Relaxed surfaces of Ir3Si (I4/mcm)

Miller indices refer to the conventional cell with roughly a = 5.3 Å, c = 8.0 Å. A slab's termination, or an adsorbate's site, needn't be the most stable one. Unless it was free, the lattice is the bulk crystal's, which may come from another functional.

A (001) slab with Ir4 beyond the crystal's formula (22 Ir and 6 Si atoms), relaxed in r2SCAN:
28
Lattice="5.2443 0 0 0 5.2443 0 0 0 26.2866" pbc="T T F"
Ir 1.682 0.94 7.243
Ir 4.304 1.682 7.243
Ir 0.94 3.562 7.243
Ir 3.562 4.304 7.243
Ir 0 0 9.157
Si 2.622 0 9.18
Si 0 2.622 9.18
Ir 2.622 2.622 9.157
Ir 3.592 0.97 11.144
Ir 0.97 1.652 11.144
Ir 4.274 3.592 11.144
Ir 1.652 4.274 11.144
Ir 0 0 13.143
Si 2.622 0 13.143
Si 0 2.622 13.143
Ir 2.622 2.622 13.143
Ir 1.652 0.97 15.143
Ir 4.274 1.652 15.143
Ir 0.97 3.592 15.143
Ir 3.592 4.274 15.143
Ir 0 0 17.129
Si 2.622 0 17.107
Si 0 2.622 17.107
Ir 2.622 2.622 17.129
Ir 3.562 0.94 19.044
Ir 0.94 1.682 19.044
Ir 4.304 3.562 19.044
Ir 1.682 4.304 19.044

A (001) slab with IrSi3 beyond the crystal's formula (40 Ir and 16 Si atoms), relaxed in r2SCAN:
56
Lattice="7.4165 0 0 0 7.4165 0 0 0 26.2866" pbc="T T F"
Ir 3.395 0.215 7.138
Si 1.931 2.046 7.061
Si 2.048 5.635 7.116
Ir 0.303 0.269 7.169
Si 5.599 1.539 7.245
Ir 7.214 3.333 7.169
Ir 3.667 3.845 7.18
Si 5.722 5.263 7.173
Ir 0.458 5.532 8.91
Ir 5.558 6.931 8.906
Ir 1.823 3.242 9.129
Ir 4.154 1.868 9.164
Ir 3.215 5.598 9.222
Ir 1.838 0.502 9.333
Ir 6.915 1.824 9.35
Ir 5.532 4.163 9.259
Ir 0.009 3.772 11.143
Si 1.718 5.567 11.092
Si 5.567 5.686 11.121
Ir 7.389 7.325 11.148
Ir 3.755 7.407 11.145
Si 5.434 1.856 11.207
Si 1.858 1.995 11.183
Ir 3.683 3.691 11.158
Ir 0.483 1.827 13.109
Ir 1.849 4.179 13.123
Ir 4.197 5.532 13.122
Ir 1.859 6.909 13.112
Ir 5.568 0.47 13.164
Ir 3.22 1.824 13.165
Ir 5.558 3.201 13.175
Ir 6.934 5.535 13.178
Ir 7.409 0.064 15.144
Ir 0.028 3.616 15.139
Ir 3.662 3.699 15.142
Si 1.983 5.565 15.08
Si 5.558 5.701 15.104
Ir 3.734 7.399 15.129
Si 5.699 1.858 15.194
Si 1.85 1.977 15.165
Ir 0.502 5.532 16.938
Ir 1.886 0.455 17.03
Ir 5.579 4.209 16.954
Ir 4.202 1.89 17.065
Ir 3.262 5.577 17.125
Ir 5.594 6.95 17.156
Ir 6.959 1.824 17.374
Ir 1.859 3.222 17.378
Si 1.815 5.248 19.043
Ir 3.752 0.14 19.108
Si 1.692 1.555 19.115
Ir 4.017 3.914 19.148
Ir 7.115 3.975 19.118
Ir 0.197 7.042 19.116
Si 5.375 1.924 19.17
Si 5.479 5.746 19.22

A (001) slab (36 Ir and 12 Si atoms), relaxed in r2SCAN:
48
Lattice="5.2443 0 0 0 10.4885 0 0 0 26.2866" pbc="T T F"
Si 2.431 0.046 7.308
Si 5.053 7.834 7.311
Ir 2.677 8.179 7.311
Ir 0.055 10.182 7.303
Ir 3.681 1.037 9.02
Ir 1.043 1.737 9.016
Ir 3.663 6.138 8.999
Ir 1.058 6.831 9.019
Ir 4.402 3.556 9.254
Ir 1.784 4.313 9.269
Ir 4.287 8.809 9.405
Ir 1.657 9.562 9.399
Si 0.119 2.471 11.136
Ir 2.633 2.563 11.116
Ir 0.003 5.278 11.098
Si 2.777 5.414 11.13
Ir 5.221 0.052 11.226
Si 2.778 0.154 11.158
Si 0.173 7.71 11.151
Ir 2.597 7.857 11.218
Ir 0.968 3.577 13.078
Ir 3.58 4.264 13.089
Ir 1.652 6.201 13.142
Ir 4.283 6.878 13.138
Ir 0.961 8.855 13.149
Ir 3.593 9.531 13.144
Ir 1.664 0.98 13.198
Ir 4.276 1.668 13.209
Si 2.467 5.091 15.129
Ir 0.023 5.192 15.06
Ir 2.648 7.875 15.069
Si 5.071 8.022 15.135
Ir 2.611 2.681 15.171
Si 5.125 2.773 15.15
Si 2.467 10.319 15.156
Ir 5.241 10.455 15.189
Ir 3.587 6.171 16.888
Ir 0.958 6.924 16.881
Ir 3.46 0.931 17.018
Ir 0.842 1.688 17.032
Ir 4.201 3.508 17.27
Ir 1.563 4.207 17.266
Ir 4.186 8.902 17.267
Ir 1.581 9.595 17.288
Si 2.813 5.199 18.978
Ir 5.19 5.55 18.984
Ir 2.568 7.554 18.976
Si 0.191 7.899 18.975

A (001) slab with Si8 beyond the crystal's formula (36 Ir and 20 Si atoms), relaxed in r2SCAN:
56
Lattice="7.4165 0 0 0 7.4165 0 0 0 26.2866" pbc="T T F"
Si 6.642 2.99 6.792
Si 0.774 6.698 6.793
Ir 1.082 1.576 7.144
Ir 6.334 5.285 7.144
Ir 5.598 0.903 7.233
Ir 1.818 4.612 7.233
Si 3.453 1.907 7.287
Si 3.963 5.616 7.287
Ir 0.039 3.573 9.083
Ir 3.663 3.617 9.066
Ir 3.754 7.325 9.066
Ir 7.378 7.281 9.083
Si 5.546 2.138 9.172
Si 1.87 5.846 9.172
Si 1.866 1.951 9.257
Si 5.55 5.659 9.257
Ir 1.852 0.438 11.076
Ir 6.93 1.797 11.138
Ir 5.565 4.146 11.076
Ir 0.486 5.505 11.139
Ir 4.193 1.804 11.165
Ir 1.857 3.194 11.249
Ir 3.223 5.512 11.165
Ir 5.559 6.902 11.249
Ir 0.037 0 13.143
Ir 3.657 0 13.143
Si 5.574 1.954 13.133
Ir 3.759 3.708 13.143
Ir 7.38 3.708 13.143
Si 1.843 5.662 13.133
Si 1.843 1.754 13.154
Si 5.574 5.462 13.154
Ir 5.559 0.515 15.037
Ir 1.857 4.223 15.037
Ir 0.486 1.911 15.148
Ir 3.223 1.904 15.122
Ir 4.193 5.613 15.122
Ir 6.931 5.62 15.148
Ir 5.565 3.271 15.211
Ir 1.852 6.979 15.211
Si 5.55 1.757 17.029
Si 1.867 5.465 17.029
Si 1.87 1.57 17.115
Si 5.547 5.279 17.115
Ir 3.754 0.091 17.221
Ir 7.378 0.135 17.204
Ir 0.039 3.843 17.204
Ir 3.663 3.8 17.221
Si 3.963 1.801 18.999
Si 3.454 5.509 19
Ir 6.334 2.132 19.142
Ir 1.819 2.805 19.054
Ir 1.083 5.84 19.142
Ir 5.598 6.513 19.054
Si 0.775 0.718 19.494
Si 6.642 4.426 19.494

A (001) slab with Ir2Si4 beyond the crystal's formula (38 Ir and 16 Si atoms), relaxed in r2SCAN:
54
Lattice="5.2443 0 0 0 10.4885 0 0 0 26.2866" pbc="T T F"
Ir 0.084 0.041 7.201
Si 0 2.622 7.249
Ir 5.16 5.203 7.201
Si 2.685 5.381 7.217
Si 0 7.866 7.228
Ir 2.622 7.866 7.21
Si 2.559 10.351 7.217
Ir 3.57 1.002 9.077
Ir 1.675 4.242 9.077
Ir 1.002 1.669 9.168
Ir 4.242 3.575 9.168
Ir 0.981 6.88 9.187
Ir 4.263 8.853 9.187
Ir 3.597 6.219 9.255
Ir 1.648 9.514 9.255
Ir 2.622 2.622 11.116
Si 2.698 0.037 11.154
Si 0 2.622 11.152
Ir 0.022 5.246 11.158
Si 2.546 5.207 11.154
Si 0 7.866 11.16
Ir 2.622 7.866 11.178
Ir 5.223 10.487 11.158
Ir 1.661 0.96 13.143
Ir 4.272 1.669 13.143
Ir 0.972 3.575 13.143
Ir 3.583 4.284 13.143
Ir 1.656 6.217 13.143
Ir 4.287 6.888 13.143
Ir 0.957 8.844 13.143
Ir 3.588 9.516 13.143
Si 2.698 0.037 15.132
Si 0 2.622 15.135
Ir 0.022 5.246 15.128
Si 2.546 5.207 15.132
Si 0 7.866 15.126
Ir 2.622 7.866 15.109
Ir 5.223 10.487 15.128
Ir 2.622 2.622 15.17
Ir 3.597 6.219 17.032
Ir 1.648 9.514 17.032
Ir 1.002 1.669 17.119
Ir 4.242 3.575 17.119
Ir 0.981 6.88 17.1
Ir 4.263 8.853 17.1
Ir 3.57 1.002 17.209
Ir 1.675 4.242 17.209
Si 0 2.622 19.037
Ir 0.084 0.041 19.086
Ir 5.16 5.203 19.086
Si 2.685 5.381 19.07
Si 0 7.866 19.059
Ir 2.622 7.866 19.077
Si 2.559 10.351 19.07

A (001) slab with Si2 beyond the crystal's formula (18 Ir and 8 Si atoms), relaxed in r2SCAN:
26
Lattice="5.2443 0 0 0 5.2443 0 0 0 26.2866" pbc="T T F"
Ir 0 0 7.209
Si 2.622 0 7.27
Si 0 2.622 7.27
Ir 3.58 1.004 9.171
Ir 1.004 1.664 9.171
Ir 4.24 3.58 9.171
Ir 1.664 4.24 9.171
Ir 2.622 2.622 11.144
Ir 0 0 11.154
Si 2.622 0 11.159
Si 0 2.622 11.159
Ir 1.657 0.964 13.143
Ir 4.28 1.657 13.143
Ir 0.964 3.587 13.143
Ir 3.587 4.28 13.143
Ir 0 0 15.133
Si 2.622 0 15.128
Si 0 2.622 15.128
Ir 2.622 2.622 15.142
Ir 3.58 1.004 17.116
Ir 1.004 1.664 17.116
Ir 4.24 3.58 17.116
Ir 1.664 4.24 17.116
Si 2.622 0 19.016
Si 0 2.622 19.016
Ir 0 0 19.078

A (001) slab with Si2 beyond the crystal's formula (36 Ir and 14 Si atoms), relaxed in r2SCAN:
50
Lattice="5.2443 0 0 0 10.4885 0 0 0 26.2866" pbc="T T F"
Si 2.379 0.034 7.309
Si 2.351 5.619 7.333
Si 5.109 7.948 7.267
Ir 2.734 8.036 7.263
Ir 5.222 10.253 7.259
Ir 0.982 1.658 9.04
Ir 0.97 6.831 9.018
Ir 3.616 0.999 9.07
Ir 1.68 4.221 9.106
Ir 4.347 3.526 9.231
Ir 3.64 6.185 9.21
Ir 1.647 9.484 9.34
Ir 4.28 8.817 9.394
Si 0.071 2.538 11.13
Ir 2.596 2.565 11.116
Si 2.579 5.245 11.129
Ir 0.071 5.269 11.118
Ir 0.007 0.078 11.195
Si 2.704 0.103 11.152
Si 0.127 7.752 11.198
Ir 2.589 7.818 11.206
Ir 0.974 3.569 13.114
Ir 3.587 4.271 13.074
Ir 4.276 6.866 13.138
Ir 0.968 8.867 13.148
Ir 3.591 9.527 13.104
Ir 1.657 0.973 13.213
Ir 4.271 1.675 13.172
Ir 1.653 6.206 13.183
Si 2.54 5.141 15.134
Ir 5.238 5.166 15.092
Ir 2.655 7.915 15.081
Si 5.118 7.981 15.088
Si 2.665 -0.001 15.157
Ir 2.649 2.679 15.171
Si 5.173 2.706 15.156
Ir 5.173 10.464 15.168
Ir 3.597 6.249 16.946
Ir 0.964 6.915 16.893
Ir 0.897 1.718 17.055
Ir 1.604 9.548 17.077
Ir 3.564 1.023 17.18
Ir 4.263 3.586 17.246
Ir 1.628 4.246 17.216
Ir 4.275 8.902 17.268
Si 2.865 5.211 18.978
Ir 0.022 5.479 19.028
Ir 2.51 7.696 19.023
Si 0.135 7.784 19.02
Si 2.894 10.113 18.954

A (001) slab with Ir2Si2 beyond the crystal's formula (38 Ir and 14 Si atoms), relaxed in r2SCAN:
52
Lattice="7.4165 0 0 0 7.4165 0 0 0 26.2866" pbc="T T F"
Ir 7.288 0.369 7.199
Si 1.887 1.896 7.2
Si 5.541 1.975 7.231
Ir 3.661 3.439 7.239
Ir 7.403 3.418 7.233
Si 6.254 5.585 7.237
Ir 0.528 5.535 8.976
Ir 1.883 0.404 9.113
Ir 5.559 4.159 9.135
Ir 4.169 1.735 9.199
Ir 3.209 5.51 9.156
Ir 5.536 6.884 9.179
Ir 1.845 3.21 9.251
Ir 6.928 1.825 9.374
Si 1.834 1.739 11.126
Si 1.804 5.574 11.116
Si 5.44 1.886 11.203
Ir 3.734 3.745 11.162
Ir 0.009 3.777 11.171
Si 5.56 5.505 11.152
Ir 0.033 7.328 11.157
Ir 3.674 7.382 11.155
Ir 5.565 0.479 13.118
Ir 0.487 1.852 13.103
Ir 3.222 1.854 13.112
Ir 1.857 4.189 13.117
Ir 5.56 3.227 13.169
Ir 4.195 5.563 13.175
Ir 6.93 5.565 13.184
Ir 1.851 6.937 13.168
Ir 3.743 0.035 15.132
Ir 7.383 0.089 15.13
Si 1.856 1.912 15.134
Ir 7.407 3.64 15.116
Ir 3.683 3.671 15.125
Si 1.977 5.531 15.084
Si 5.613 1.843 15.171
Si 5.582 5.677 15.16
Ir 0.488 5.591 16.912
Ir 5.571 4.206 17.036
Ir 1.881 0.533 17.108
Ir 4.208 1.906 17.131
Ir 3.248 5.681 17.088
Ir 1.857 3.257 17.152
Ir 5.534 7.013 17.174
Ir 6.888 1.881 17.31
Si 1.163 1.831 19.049
Ir 3.756 3.978 19.048
Ir 0.014 3.999 19.054
Si 1.875 5.442 19.056
Si 5.53 5.521 19.086
Ir 0.128 7.048 19.087

A (001) slab with IrSi beyond the crystal's formula (34 Ir and 12 Si atoms), relaxed in r2SCAN:
46
Lattice="5.2443 0 0 0 10.4885 0 0 0 26.2866" pbc="T T F"
Si 4.963 7.55 7.328
Ir 2.609 7.972 7.285
Si 2.787 10.261 7.378
Ir 3.647 6.129 9.04
Ir 3.67 0.994 9.118
Ir 1.02 6.805 9.114
Ir 1.018 1.712 9.174
Ir 4.321 8.857 9.234
Ir 4.363 3.551 9.276
Ir 1.754 4.296 9.31
Ir 1.649 9.544 9.304
Ir 5.222 5.289 11.146
Si 0.083 7.783 11.136
Ir 5.242 0.025 11.17
Si 2.7 0.119 11.152
Si 0.066 2.528 11.175
Ir 2.636 2.587 11.169
Si 2.725 5.374 11.172
Ir 2.625 7.806 11.163
Ir 0.965 3.601 13.103
Ir 3.583 4.27 13.117
Ir 0.97 8.834 13.116
Ir 3.598 9.517 13.106
Ir 1.661 0.975 13.17
Ir 4.28 1.643 13.184
Ir 1.646 6.216 13.18
Ir 4.274 6.899 13.17
Ir 2.608 2.658 15.117
Si 5.178 2.717 15.112
Si 2.544 5.125 15.135
Ir 0.002 5.22 15.117
Ir 2.62 7.926 15.124
Ir 0.023 10.443 15.141
Si 2.519 10.358 15.114
Si 5.161 7.95 15.15
Ir 3.49 0.948 16.976
Ir 0.881 1.693 17.01
Ir 3.595 6.189 16.982
Ir 4.227 3.532 17.112
Ir 0.923 6.876 17.053
Ir 1.575 4.25 17.169
Ir 4.224 8.927 17.172
Ir 1.597 9.604 17.247
Si 2.457 5.472 18.909
Ir 2.636 7.76 19.001
Si 0.282 8.182 18.959

A (001) slab with Ir2 beyond the crystal's formula (32 Ir and 10 Si atoms), relaxed in r2SCAN:
42
Lattice="5.2443 0 0 0 10.4885 0 0 0 26.2866" pbc="T T F"
Si 2.622 0 7.473
Ir 4.262 1.671 9.147
Ir 0.983 8.818 9.147
Ir 1.615 1.018 9.232
Ir 3.629 9.471 9.232
Ir 0.921 3.566 9.283
Ir 3.563 4.314 9.254
Ir 1.682 6.174 9.254
Ir 4.323 6.923 9.283
Ir 0 0 11.141
Si 2.622 0 11.16
Ir 2.66 2.626 11.159
Si 5.166 2.578 11.162
Ir 0 5.244 11.184
Si 2.622 5.244 11.185
Si 0.079 7.911 11.162
Ir 2.585 7.863 11.159
Ir 3.61 0.965 13.143
Ir 0.984 1.665 13.143
Ir 4.284 3.607 13.143
Ir 1.658 4.256 13.143
Ir 3.586 6.232 13.143
Ir 0.96 6.881 13.143
Ir 4.261 8.824 13.143
Ir 1.634 9.524 13.143
Ir 0 0 15.146
Si 2.622 0 15.126
Ir 2.66 2.626 15.128
Si 5.166 2.578 15.124
Ir 0 5.244 15.103
Si 2.622 5.244 15.101
Si 0.079 7.911 15.124
Ir 2.585 7.863 15.128
Ir 0.921 3.566 17.003
Ir 3.563 4.314 17.032
Ir 1.682 6.174 17.032
Ir 4.323 6.923 17.003
Ir 1.615 1.018 17.054
Ir 4.262 1.671 17.14
Ir 0.983 8.818 17.14
Ir 3.629 9.471 17.054
Si 2.622 0 18.813

A (001) slab with Si2 beyond the crystal's formula (30 Ir and 12 Si atoms), relaxed in r2SCAN:
42
Lattice="5.2443 0 0 0 10.4885 0 0 0 26.2866" pbc="T T F"
Ir 1.568 1.034 7.558
Ir 4.224 1.497 7.599
Si 0.13 2.892 9.034
Ir 5.147 10.213 9.115
Si 2.781 10.369 9.119
Ir 2.513 2.719 9.19
Si 2.592 5.113 9.23
Ir 0.118 5.421 9.197
Si 0.051 7.854 9.297
Ir 1.673 9.461 11.03
Ir 3.585 0.955 11.13
Ir 0.933 1.674 11.118
Ir 4.258 3.627 11.052
Ir 3.546 6.252 11.133
Ir 4.249 8.792 11.238
Ir 1.623 4.284 11.279
Ir 0.974 6.896 11.272
Ir 0.023 0.042 13.107
Ir 2.696 2.635 13.104
Si 5.163 2.625 13.086
Si 2.574 10.445 13.054
Si 2.703 5.241 13.2
Ir 5.17 5.231 13.183
Ir 2.599 7.824 13.18
Si 0.048 7.91 13.233
Ir 1.648 0.97 15.015
Ir 1 3.582 15.008
Ir 3.617 9.563 15.049
Ir 4.321 1.614 15.154
Ir 3.608 4.239 15.234
Ir 1.689 6.193 15.168
Ir 4.282 6.911 15.157
Ir 0.949 8.894 15.256
Si 2.571 0.013 16.99
Ir 2.504 2.446 17.09
Si 0.03 2.753 17.057
Ir 0.109 5.148 17.097
Si 5.086 7.986 17.168
Ir 2.719 8.142 17.171
Si 2.492 4.974 17.252
Ir 3.642 6.37 18.687
Ir 1.054 6.832 18.729

A (001) slab with IrSi beyond the crystal's formula (22 Ir and 8 Si atoms), relaxed in r2SCAN:
30
Lattice="5.2443 0 0 0 5.2443 0 0 0 30.2754" pbc="T T F"
Si 0.342 2.281 7.475
Ir 1.612 1.01 9.086
Ir 4.202 1.679 9.218
Ir 0.943 3.665 9.218
Ir 3.5 4.366 9.293
Ir 0.02 0.072 11.151
Si 2.532 0.09 11.184
Si 0.018 2.604 11.154
Ir 2.55 2.602 11.151
Ir 3.584 0.979 13.145
Ir 4.262 3.604 13.07
Ir 1.643 4.283 13.145
Ir 0.956 1.666 13.201
Ir 2.654 2.654 15.138
Si 5.196 2.67 15.135
Si 2.67 5.196 15.14
Ir 5.213 5.213 15.138
Ir 1.666 0.956 17.074
Ir 4.283 1.643 17.131
Ir 0.979 3.584 17.131
Ir 3.604 4.262 17.205
Ir 0.072 0.02 19.124
Si 2.604 0.018 19.121
Si 0.09 2.532 19.091
Ir 2.602 2.55 19.124
Ir 4.366 3.5 20.982
Ir 3.665 0.943 21.057
Ir 1.679 4.202 21.057
Ir 1.01 1.612 21.189
Si 2.281 0.342 22.8
